Relaxed surfaces of Cd4BeTe5 (I-4)

Miller indices refer to the conventional cell with roughly a = 10.1 Å, c = 6.4 Å. A slab's termination, or an adsorbate's site, needn't be the most stable one. Unless it was free, the lattice is the bulk crystal's, which may come from another functional.

A (210) slab (5 Be, 20 Cd and 25 Te atoms), relaxed in r2SCAN+rVV10:
50
Lattice="6.3549 0 0 0 22.3257 0 0 0 23.7285" pbc="T T F"
Te 4.805 0.013 7.064
Te 4.896 17.797 7.067
Te 4.58 9.163 7.174
Te 4.671 13.065 7.236
Te 5.062 4.531 7.447
Cd 3.572 15.517 7.887
Cd 3.536 20.042 7.911
Cd 3.525 2.291 7.968
Cd 3.518 6.75 8.013
Be 3.522 11.128 7.988
Cd 6.228 8.941 9.439
Cd 6.141 0 9.536
Te 1.692 11.11 9.495
Te 1.285 2.42 9.604
Be 6.245 4.464 9.567
Cd 6.223 13.274 9.566
Te 1.424 15.622 9.624
Cd 6.146 17.94 9.585
Te 1.291 6.498 9.652
Te 1.579 20.133 9.862
Te 4.868 4.421 11.653
Cd 3.04 2.247 11.807
Cd 3.111 6.639 11.801
Te 4.458 22.11 11.845
Te 4.746 8.93 11.864
Cd 3.111 11.222 11.928
Cd 3.04 15.614 11.921
Te 4.458 18.076 11.884
Be 3.009 20.093 11.864
Te 4.868 13.439 12.075
Te 1.579 20.053 13.866
Te 1.424 2.238 14.105
Te 1.291 11.362 14.076
Te 1.285 15.44 14.125
Cd 6.146 22.246 14.144
Cd 6.223 4.586 14.163
Te 1.692 6.751 14.233
Be 6.245 13.396 14.162
Cd 6.141 17.86 14.192
Cd 6.228 8.92 14.29
Be 3.522 6.732 15.741
Cd 3.518 11.11 15.716
Cd 3.572 2.344 15.841
Cd 3.525 15.57 15.76
Cd 3.536 20.144 15.818
Te 5.062 13.33 16.282
Te 4.671 4.796 16.492
Te 4.58 8.698 16.555
Te 4.896 0.064 16.662
Te 4.805 17.848 16.665

A (132) slab (5 Be, 20 Cd and 25 Te atoms), relaxed in r2SCAN+rVV10 with the first 10 atoms held:
50
Lattice="7.7421 0 0 -2.5258 18.2676 0 0 0 23.8158" pbc="T T F"
Te 5.272 4.404 11.669
Cd 0.087 10.95 11.84
Te 4.922 15.425 11.843
Te 2.567 0.89 11.89
Cd 2.537 3.7 11.853
Cd 5.204 7.212 11.924
Te 2.649 12.131 11.9
Be 2.608 14.591 11.89
Cd 5.13 18.233 11.942
Te 0.115 8.136 12.147
Te 2.73 0.705 7.039
Te 5.258 15.374 7.12
Te 0.171 8.427 7.235
Te 2.355 11.638 7.18
Te 5.456 4.325 7.476
Cd -2.227 18.006 7.926
Cd 2.933 3.295 7.973
Cd 5.647 7.037 7.965
Be 0.331 10.679 7.987
Cd 2.883 14.236 7.964
Cd 3.844 0.003 9.511
Cd 3.779 10.999 9.524
Te -1.209 11.734 9.46
Be 6.439 3.622 9.587
Te 1.017 4.483 9.594
Cd 1.158 7.316 9.628
Cd -1.31 14.582 9.55
Te 6.433 1.148 9.687
Te 3.834 8.196 9.693
Te 1.37 15.459 9.933
Te 1.415 15.402 13.876
Te 1.28 4.835 14.091
Te 3.615 8.146 14.098
Te -1.3 11.881 14.124
Cd 6.423 3.692 14.192
Be 1.289 7.302 14.195
Cd -1.323 14.708 14.165
Cd 1.315 18.197 14.248
Cd 3.774 10.982 14.28
Te 6.526 0.85 14.363
Cd 2.842 3.34 15.832
Cd 5.491 6.993 15.784
Cd 0.486 10.67 15.846
Be -2.181 18.017 15.774
Cd 3.088 14.409 15.854
Te 0.292 7.953 16.315
Te 2.386 0.702 16.528
Te 5.396 15.777 16.553
Te 5.257 4.388 16.655
Te 2.807 11.824 16.786

A (100) slab (3 Be, 12 Cd and 15 Te atoms), relaxed in r2SCAN+rVV10:
30
Lattice="6.3549 0 0 0 9.9844 0 0 0 30.1872" pbc="T T F"
Te 5.239 8.966 8.185
Cd 3.208 0.615 8.577
Te 1.126 2.074 9.247
Cd 3.619 7.213 9.686
Te 4.872 4.798 9.822
Be 0.018 0.055 10.132
Te 1.366 8.137 11.035
Cd 3.107 3.029 11.096
Te 4.859 0.876 11.931
Cd 6.217 5.864 12.039
Cd 3.129 8.954 13.093
Te 1.723 4.125 13.277
Cd 6.28 2.106 14.059
Te 4.556 6.776 14.176
Te 1.481 0 15.094
Be 3.125 4.992 15.094
Te 4.556 3.208 16.011
Cd 6.28 7.878 16.128
Te 1.723 5.859 16.911
Cd 3.129 1.031 17.094
Cd 6.217 4.121 18.148
Te 4.859 9.108 18.256
Cd 3.107 6.956 19.091
Te 1.366 1.847 19.152
Be 0.018 9.929 20.056
Te 4.872 5.187 20.365
Cd 3.619 2.772 20.501
Te 1.126 7.911 20.94
Cd 3.208 9.369 21.611
Te 5.239 1.018 22.002

A (310) slab (8 Be, 32 Cd and 40 Te atoms), relaxed in r2SCAN+rVV10 with the first 28 atoms held:
80
Lattice="12.7099 0 0 3.1775 15.7866 0 0 0 27.0093" pbc="T T F"
Cd 6.353 13.895 11.637
Cd 12.708 13.895 11.637
Te 7.754 11.48 12.105
Te 14.109 11.48 12.105
Be 6.355 9.472 12.356
Be 12.71 9.472 12.356
Te 7.754 7.464 12.606
Te 14.109 7.464 12.606
Cd 6.353 5.049 13.075
Cd 12.708 5.049 13.075
Te 1.778 2.907 13.505
Te 8.133 2.907 13.505
Cd 6.357 0.719 13.621
Cd 12.712 0.719 13.621
Te 4.766 14.208 13.934
Te 11.121 14.208 13.934
Cd 3.179 11.91 14.247
Cd 9.534 11.91 14.247
Te 4.956 9.722 14.364
Te 11.311 9.722 14.364
Cd 3.176 7.58 14.794
Cd 9.531 7.58 14.794
Te 4.577 5.166 15.263
Te 10.931 5.166 15.263
Be 3.177 3.157 15.513
Be 9.532 3.157 15.513
Te 4.577 1.149 15.763
Te 10.931 1.149 15.763
Te 11.31 0.19 7.029
Te 8.232 10.91 7.311
Te 14.468 11.181 7.335
Cd 13.361 13.692 7.825
Te 8.211 6.443 7.928
Te 1.845 6.675 7.868
Cd 6.305 12.471 8.225
Cd 6.894 8.752 8.517
Cd 13.219 9.009 8.455
Te 7.928 1.92 8.729
Te 1.612 2.021 8.665
Be 12.484 0.5 8.99
Cd 13.224 4.522 8.968
Cd 6.783 4.392 9.123
Te 10.942 13.779 9.409
Te 4.501 13.91 9.517
Be 6.784 0.158 9.757
Cd 3.062 11.458 9.802
Cd 9.487 11.381 9.857
Cd 3.095 7.071 10.347
Cd 9.494 6.961 10.389
Te 11.246 9.222 10.39
Te 4.904 9.293 10.367
Te 11.11 4.692 10.768
Te 4.665 4.766 10.831
Cd 3.029 2.441 11.001
Cd 9.494 2.365 11.03
Te 4.926 0.294 11.225
Te 11.35 0.254 11.196
Cd 12.681 14.54 16.305
Cd 6.291 14.573 16.301
Te 8.111 12.398 16.612
Te 14.5 12.344 16.654
Cd 12.654 10.117 16.823
Cd 6.39 10.171 16.778
Cd 6.828 5.342 16.873
Te 14.079 7.649 16.989
Te 7.951 7.874 17.166
Cd 6.813 1.07 17.412
Cd 0.457 1.182 17.423
Te 1.998 3.426 17.636
Te 8.414 3.299 17.698
Cd 12.443 5.096 17.734
Be 9.994 12.528 18.067
Be 3.678 12.685 18.08
Cd 3.085 9.133 18.307
Te 11.047 14.587 18.593
Te 4.701 14.72 18.621
Cd 10.239 8.038 18.9
Te 11.11 10.696 19.069
Te 4.877 10.882 19.117
Te 11.284 5.866 20.047
